Relaxed surfaces of Nb4O5 (P42/nmc)

Miller indices refer to the conventional cell with roughly a = 6.7 Å, c = 4.8 Å. A slab's termination, or an adsorbate's site, needn't be the most stable one. Unless it was free, the lattice is the bulk crystal's, which may come from another functional.

A (201) slab with O added as an adsorbate (Nb48O61), relaxed in RPBE with the first 60 atoms held:
109
Lattice="13.468 0 0 6.734 11.8189 0 0 0 22.0954" pbc="T T F"
O 3.28 5.113 6.093
O 6.821 5.113 6.093
O 10.014 5.113 6.093
O 13.555 5.113 6.093
O 8.418 8.207 6.405
O 15.152 8.207 6.405
O 6.963 10.872 6.447
O 9.872 10.872 6.447
O 13.697 10.872 6.447
O 16.606 10.872 6.447
Nb 5.051 6.002 6.732
Nb 11.785 6.002 6.732
Nb 6.499 8.949 6.979
Nb 10.336 8.949 6.979
Nb 13.233 8.949 6.979
Nb 17.07 8.949 6.979
Nb 1.684 0.464 7.102
Nb 8.418 0.464 7.102
Nb 11.785 11.573 7.126
Nb 18.519 11.573 7.126
Nb 2.981 3.399 7.234
Nb 7.12 3.399 7.234
Nb 9.715 3.399 7.234
Nb 13.854 3.399 7.234
Nb 8.418 6.098 7.274
Nb 15.152 6.098 7.274
O 3.598 1.358 7.408
O 6.503 1.358 7.408
O 10.332 1.358 7.408
O 13.237 1.358 7.408
O 5.051 4.373 7.864
O 11.785 4.373 7.864
O 6.488 6.947 7.914
O 10.347 6.947 7.914
O 13.222 6.947 7.914
O 17.081 6.947 7.914
O 6.946 9.251 8.935
O 9.889 9.251 8.935
O 13.68 9.251 8.935
O 16.623 9.251 8.935
O 1.684 0.248 8.965
O 8.418 0.248 8.965
O 3.169 3.075 9.328
O 6.932 3.075 9.328
O 9.903 3.075 9.328
O 13.666 3.075 9.328
Nb 11.785 10.186 9.332
Nb 18.519 10.186 9.332
Nb 8.418 4.559 9.578
Nb 15.152 4.559 9.578
Nb 3.75 1.133 9.698
Nb 6.351 1.133 9.698
Nb 10.484 1.133 9.698
Nb 13.085 1.133 9.698
Nb 7.117 7.312 9.897
Nb 9.718 7.312 9.897
Nb 13.851 7.312 9.897
Nb 16.452 7.312 9.897
Nb 5.051 3.886 10.018
Nb 11.785 3.886 10.018
O 3.568 5.373 10.273
O 6.536 5.372 10.27
O 10.299 5.372 10.27
O 13.267 5.373 10.273
Nb 8.417 10.086 10.273
Nb 15.152 10.08 10.264
O 5.055 8.203 10.636
O 11.78 8.202 10.636
O 6.508 11.024 10.681
O 10.327 11.024 10.681
O 13.255 11.011 10.655
O 17.048 11.011 10.655
O 3.106 1.498 11.678
O 6.985 1.497 11.678
O 9.85 1.497 11.678
O 13.73 1.498 11.678
O 8.418 4.053 11.719
O 15.151 4.103 11.745
O 6.957 7.081 12.191
O 9.878 7.08 12.191
O 13.697 7.088 12.189
O 16.606 7.088 12.189
Nb 5.046 2.312 12.304
Nb 11.789 2.312 12.304
Nb 6.342 5.042 12.366
Nb 10.493 5.042 12.366
Nb 3.769 5.059 12.369
Nb 13.066 5.059 12.369
Nb 5.042 7.967 12.497
Nb 11.792 7.967 12.497
Nb 8.418 8.654 12.468
Nb 15.151 8.697 12.472
Nb 7.029 11.243 12.648
Nb 9.806 11.243 12.648
Nb 13.694 11.31 12.607
Nb 16.608 11.31 12.606
Nb 1.684 2.52 12.854
Nb 8.417 2.46 12.863
O 5.062 0.242 13.147
O 11.773 0.241 13.147
O 13.229 9.389 13.143
O 17.073 9.389 13.144
O 6.525 9.361 13.199
O 10.31 9.361 13.199
O 3.447 3.321 13.505
O 6.646 3.318 13.501
O 10.189 3.318 13.501
O 13.388 3.321 13.505
O 1.683 0.577 13.723

A (201) slab with CO added as an adsorbate (CNb48O61), relaxed in RPBE with the first 60 atoms held:
110
Lattice="13.468 0 0 6.734 11.8189 0 0 0 22.0954" pbc="T T F"
O 3.28 5.113 6.093
O 6.821 5.113 6.093
O 10.014 5.113 6.093
O 13.555 5.113 6.093
O 8.418 8.207 6.405
O 15.152 8.207 6.405
O 6.963 10.872 6.447
O 9.872 10.872 6.447
O 13.697 10.872 6.447
O 16.606 10.872 6.447
Nb 5.051 6.002 6.732
Nb 11.785 6.002 6.732
Nb 6.499 8.949 6.979
Nb 10.336 8.949 6.979
Nb 13.233 8.949 6.979
Nb 17.07 8.949 6.979
Nb 1.684 0.464 7.102
Nb 8.418 0.464 7.102
Nb 11.785 11.573 7.126
Nb 18.519 11.573 7.126
Nb 2.981 3.399 7.234
Nb 7.12 3.399 7.234
Nb 9.715 3.399 7.234
Nb 13.854 3.399 7.234
Nb 8.418 6.098 7.274
Nb 15.152 6.098 7.274
O 3.598 1.358 7.408
O 6.503 1.358 7.408
O 10.332 1.358 7.408
O 13.237 1.358 7.408
O 5.051 4.373 7.864
O 11.785 4.373 7.864
O 6.488 6.947 7.914
O 10.347 6.947 7.914
O 13.222 6.947 7.914
O 17.081 6.947 7.914
O 6.946 9.251 8.935
O 9.889 9.251 8.935
O 13.68 9.251 8.935
O 16.623 9.251 8.935
O 1.684 0.248 8.965
O 8.418 0.248 8.965
O 3.169 3.075 9.328
O 6.932 3.075 9.328
O 9.903 3.075 9.328
O 13.666 3.075 9.328
Nb 11.785 10.186 9.332
Nb 18.519 10.186 9.332
Nb 8.418 4.559 9.578
Nb 15.152 4.559 9.578
Nb 3.75 1.133 9.698
Nb 6.351 1.133 9.698
Nb 10.484 1.133 9.698
Nb 13.085 1.133 9.698
Nb 7.117 7.312 9.897
Nb 9.718 7.312 9.897
Nb 13.851 7.312 9.897
Nb 16.452 7.312 9.897
Nb 5.051 3.886 10.018
Nb 11.785 3.886 10.018
O 3.559 5.369 10.267
O 6.532 5.37 10.271
O 10.299 5.369 10.263
O 13.276 5.373 10.262
Nb 8.427 10.095 10.298
Nb 15.15 10.078 10.252
O 5.047 8.199 10.632
O 11.781 8.218 10.631
O 10.357 11.017 10.646
O 17.047 11.011 10.648
O 6.507 11.007 10.711
O 13.257 11.012 10.651
O 3.119 1.477 11.672
O 6.994 1.509 11.681
O 9.823 1.51 11.675
O 13.712 1.489 11.724
O 8.409 4.083 11.72
O 15.168 4.049 11.781
O 6.951 7.083 12.188
O 9.864 7.086 12.178
O 13.69 7.103 12.187
O 16.605 7.079 12.197
Nb 5.042 2.339 12.323
Nb 11.778 2.354 12.329
Nb 3.732 5.028 12.364
Nb 6.331 5.05 12.364
Nb 10.49 5.065 12.356
Nb 13.073 5.064 12.355
Nb 5.045 7.97 12.489
Nb 11.759 8.001 12.492
Nb 8.429 8.681 12.454
Nb 15.145 8.688 12.467
Nb 13.702 11.301 12.589
Nb 16.597 11.296 12.588
Nb 6.983 11.315 12.692
Nb 9.858 11.379 12.716
Nb 8.417 2.502 12.836
Nb 1.666 2.394 12.918
O 11.681 0.273 13.127
O 13.229 9.402 13.134
O 17.068 9.388 13.134
O 5.127 0.286 13.153
O 6.517 9.401 13.153
O 10.328 9.379 13.164
O 3.475 3.312 13.499
O 6.647 3.324 13.508
O 10.182 3.334 13.505
O 13.307 3.379 13.46
C 1.905 0.336 14.065
O 0.794 0.975 14.411

A (201) slab with N added as an adsorbate (NNb48O60), relaxed in RPBE with the first 60 atoms held:
109
Lattice="13.468 0 0 6.734 11.8189 0 0 0 22.0954" pbc="T T F"
O 3.28 5.113 6.093
O 6.821 5.113 6.093
O 10.014 5.113 6.093
O 13.555 5.113 6.093
O 8.418 8.207 6.405
O 15.152 8.207 6.405
O 6.963 10.872 6.447
O 9.872 10.872 6.447
O 13.697 10.872 6.447
O 16.606 10.872 6.447
Nb 5.051 6.002 6.732
Nb 11.785 6.002 6.732
Nb 6.499 8.949 6.979
Nb 10.336 8.949 6.979
Nb 13.233 8.949 6.979
Nb 17.07 8.949 6.979
Nb 1.684 0.464 7.102
Nb 8.418 0.464 7.102
Nb 11.785 11.573 7.126
Nb 18.519 11.573 7.126
Nb 2.981 3.399 7.234
Nb 7.12 3.399 7.234
Nb 9.715 3.399 7.234
Nb 13.854 3.399 7.234
Nb 8.418 6.098 7.274
Nb 15.152 6.098 7.274
O 3.598 1.358 7.408
O 6.503 1.358 7.408
O 10.332 1.358 7.408
O 13.237 1.358 7.408
O 5.051 4.373 7.864
O 11.785 4.373 7.864
O 6.488 6.947 7.914
O 10.347 6.947 7.914
O 13.222 6.947 7.914
O 17.081 6.947 7.914
O 6.946 9.251 8.935
O 9.889 9.251 8.935
O 13.68 9.251 8.935
O 16.623 9.251 8.935
O 1.684 0.248 8.965
O 8.418 0.248 8.965
O 3.169 3.075 9.328
O 6.932 3.075 9.328
O 9.903 3.075 9.328
O 13.666 3.075 9.328
Nb 11.785 10.186 9.332
Nb 18.519 10.186 9.332
Nb 8.418 4.559 9.578
Nb 15.152 4.559 9.578
Nb 3.75 1.133 9.698
Nb 6.351 1.133 9.698
Nb 10.484 1.133 9.698
Nb 13.085 1.133 9.698
Nb 7.117 7.312 9.897
Nb 9.718 7.312 9.897
Nb 13.851 7.312 9.897
Nb 16.452 7.312 9.897
Nb 5.051 3.886 10.018
Nb 11.785 3.886 10.018
O 3.568 5.374 10.261
O 6.533 5.37 10.271
O 10.302 5.37 10.27
O 13.268 5.374 10.26
Nb 8.417 10.101 10.289
Nb 15.152 10.078 10.258
O 5.051 8.199 10.638
O 11.784 8.199 10.639
O 6.499 11.024 10.673
O 10.335 11.024 10.673
O 13.257 11.012 10.651
O 17.046 11.013 10.652
O 3.121 1.5 11.663
O 6.986 1.497 11.686
O 9.849 1.497 11.686
O 13.714 1.5 11.663
O 8.418 4.077 11.729
O 15.152 4.125 11.743
O 6.953 7.074 12.188
O 9.882 7.074 12.188
O 13.7 7.08 12.193
O 16.604 7.081 12.194
Nb 5.042 2.319 12.303
Nb 11.793 2.318 12.305
Nb 3.726 5.037 12.353
Nb 6.33 5.038 12.366
Nb 10.505 5.037 12.365
Nb 13.109 5.036 12.353
Nb 5.047 7.963 12.497
Nb 11.788 7.962 12.497
Nb 8.418 8.665 12.474
Nb 15.151 8.685 12.469
Nb 13.712 11.291 12.598
Nb 16.589 11.291 12.598
Nb 6.991 11.265 12.679
Nb 9.844 11.264 12.678
Nb 1.684 2.408 12.927
Nb 8.417 2.48 12.853
O 5.049 0.232 13.138
O 11.786 0.233 13.138
O 6.515 9.354 13.204
O 10.32 9.353 13.204
O 13.241 9.382 13.151
O 17.062 9.382 13.151
O 3.425 3.3 13.495
O 6.651 3.32 13.506
O 10.185 3.32 13.506
O 13.411 3.301 13.495
N 1.683 0.547 13.696

A (201) slab with H added as an adsorbate (HNb48O60), relaxed in RPBE with the first 60 atoms held:
109
Lattice="13.468 0 0 6.734 11.8189 0 0 0 22.0954" pbc="T T F"
O 3.28 5.113 6.093
O 6.821 5.113 6.093
O 10.014 5.113 6.093
O 13.555 5.113 6.093
O 8.418 8.207 6.405
O 15.152 8.207 6.405
O 6.963 10.872 6.447
O 9.872 10.872 6.447
O 13.697 10.872 6.447
O 16.606 10.872 6.447
Nb 5.051 6.002 6.732
Nb 11.785 6.002 6.732
Nb 6.499 8.949 6.979
Nb 10.336 8.949 6.979
Nb 13.233 8.949 6.979
Nb 17.07 8.949 6.979
Nb 1.684 0.464 7.102
Nb 8.418 0.464 7.102
Nb 11.785 11.573 7.126
Nb 18.519 11.573 7.126
Nb 2.981 3.399 7.234
Nb 7.12 3.399 7.234
Nb 9.715 3.399 7.234
Nb 13.854 3.399 7.234
Nb 8.418 6.098 7.274
Nb 15.152 6.098 7.274
O 3.598 1.358 7.408
O 6.503 1.358 7.408
O 10.332 1.358 7.408
O 13.237 1.358 7.408
O 5.051 4.373 7.864
O 11.785 4.373 7.864
O 6.488 6.947 7.914
O 10.347 6.947 7.914
O 13.222 6.947 7.914
O 17.081 6.947 7.914
O 6.946 9.251 8.935
O 9.889 9.251 8.935
O 13.68 9.251 8.935
O 16.623 9.251 8.935
O 1.684 0.248 8.965
O 8.418 0.248 8.965
O 3.169 3.075 9.328
O 6.932 3.075 9.328
O 9.903 3.075 9.328
O 13.666 3.075 9.328
Nb 11.785 10.186 9.332
Nb 18.519 10.186 9.332
Nb 8.418 4.559 9.578
Nb 15.152 4.559 9.578
Nb 3.75 1.133 9.698
Nb 6.351 1.133 9.698
Nb 10.484 1.133 9.698
Nb 13.085 1.133 9.698
Nb 7.117 7.312 9.897
Nb 9.718 7.312 9.897
Nb 13.851 7.312 9.897
Nb 16.452 7.312 9.897
Nb 5.051 3.886 10.018
Nb 11.785 3.886 10.018
O 3.56 5.368 10.257
O 6.538 5.366 10.261
O 10.297 5.366 10.261
O 13.275 5.369 10.256
Nb 8.417 10.079 10.276
Nb 15.151 10.073 10.261
O 5.052 8.194 10.627
O 11.784 8.193 10.626
O 6.498 11.005 10.668
O 10.335 11.005 10.668
O 13.254 11.006 10.662
O 17.049 11.006 10.661
O 3.126 1.479 11.672
O 7 1.508 11.665
O 9.834 1.508 11.664
O 13.706 1.478 11.675
O 8.417 4.097 11.749
O 15.149 4.158 11.812
O 6.97 7.077 12.19
O 9.866 7.078 12.189
O 13.694 7.086 12.192
O 16.609 7.087 12.192
Nb 3.723 5.023 12.348
Nb 13.113 5.021 12.347
Nb 5.045 2.365 12.358
Nb 11.789 2.364 12.362
Nb 6.358 5.034 12.35
Nb 10.478 5.035 12.351
Nb 5.062 7.986 12.486
Nb 11.775 7.987 12.486
Nb 8.418 8.688 12.462
Nb 15.151 8.698 12.469
Nb 13.674 11.339 12.614
Nb 16.63 11.339 12.613
Nb 7.038 11.358 12.633
Nb 9.799 11.359 12.632
Nb 8.418 2.439 12.849
Nb 1.684 2.313 12.875
O 6.524 9.407 13.129
O 10.314 9.407 13.127
O 13.221 9.405 13.115
O 17.083 9.406 13.114
O 5.144 0.292 13.203
O 11.687 0.296 13.204
O 3.502 3.323 13.474
O 6.641 3.323 13.505
O 10.193 3.324 13.506
O 13.33 3.322 13.474
H 1.68 0.609 13.914

A (201) slab with H added as an adsorbate (HNb48O60), relaxed in RPBE with the first 60 atoms held:
109
Lattice="13.468 0 0 6.734 11.8189 0 0 0 22.0954" pbc="T T F"
O 3.28 5.113 6.093
O 6.821 5.113 6.093
O 10.014 5.113 6.093
O 13.555 5.113 6.093
O 8.418 8.207 6.405
O 15.152 8.207 6.405
O 6.963 10.872 6.447
O 9.872 10.872 6.447
O 13.697 10.872 6.447
O 16.606 10.872 6.447
Nb 5.051 6.002 6.732
Nb 11.785 6.002 6.732
Nb 6.499 8.949 6.979
Nb 10.336 8.949 6.979
Nb 13.233 8.949 6.979
Nb 17.07 8.949 6.979
Nb 1.684 0.464 7.102
Nb 8.418 0.464 7.102
Nb 11.785 11.573 7.126
Nb 18.519 11.573 7.126
Nb 2.981 3.399 7.234
Nb 7.12 3.399 7.234
Nb 9.715 3.399 7.234
Nb 13.854 3.399 7.234
Nb 8.418 6.098 7.274
Nb 15.152 6.098 7.274
O 3.598 1.358 7.408
O 6.503 1.358 7.408
O 10.332 1.358 7.408
O 13.237 1.358 7.408
O 5.051 4.373 7.864
O 11.785 4.373 7.864
O 6.488 6.947 7.914
O 10.347 6.947 7.914
O 13.222 6.947 7.914
O 17.081 6.947 7.914
O 6.946 9.251 8.935
O 9.889 9.251 8.935
O 13.68 9.251 8.935
O 16.623 9.251 8.935
O 1.684 0.248 8.965
O 8.418 0.248 8.965
O 3.169 3.075 9.328
O 6.932 3.075 9.328
O 9.903 3.075 9.328
O 13.666 3.075 9.328
Nb 11.785 10.186 9.332
Nb 18.519 10.186 9.332
Nb 8.418 4.559 9.578
Nb 15.152 4.559 9.578
Nb 3.75 1.133 9.698
Nb 6.351 1.133 9.698
Nb 10.484 1.133 9.698
Nb 13.085 1.133 9.698
Nb 7.117 7.312 9.897
Nb 9.718 7.312 9.897
Nb 13.851 7.312 9.897
Nb 16.452 7.312 9.897
Nb 5.051 3.886 10.018
Nb 11.785 3.886 10.018
O 3.574 5.376 10.258
O 6.528 5.376 10.259
O 10.293 5.368 10.276
O 13.276 5.368 10.276
Nb 8.421 10.08 10.264
Nb 15.148 10.079 10.264
O 11.784 8.204 10.632
O 5.05 8.25 10.652
O 6.526 11.016 10.658
O 10.312 11.017 10.661
O 13.257 11.016 10.661
O 17.042 11.016 10.657
O 3.113 1.497 11.67
O 6.988 1.496 11.67
O 9.866 1.499 11.667
O 13.704 1.5 11.668
O 8.331 4.083 11.749
O 15.236 4.083 11.749
O 6.977 7.079 12.181
O 9.873 7.095 12.189
O 13.696 7.095 12.188
O 16.59 7.078 12.178
Nb 5.05 2.329 12.341
Nb 11.785 2.374 12.321
Nb 3.695 5.004 12.362
Nb 6.406 5.004 12.365
Nb 10.489 5.054 12.368
Nb 13.082 5.053 12.368
Nb 5.05 7.982 12.498
Nb 11.785 7.998 12.496
Nb 8.417 8.698 12.465
Nb 15.153 8.697 12.465
Nb 6.946 11.343 12.622
Nb 9.857 11.338 12.623
Nb 13.713 11.337 12.623
Nb 16.623 11.343 12.622
Nb 1.677 2.37 12.877
Nb 8.425 2.369 12.874
O 6.483 9.39 13.107
O 10.328 9.405 13.145
O 13.241 9.405 13.145
O 17.088 9.39 13.104
O 11.785 0.229 13.227
O 5.05 0.251 13.168
O 3.487 3.304 13.499
O 6.615 3.3 13.498
O 10.175 3.349 13.486
O 13.394 3.348 13.488
H 5.048 5.896 13.535
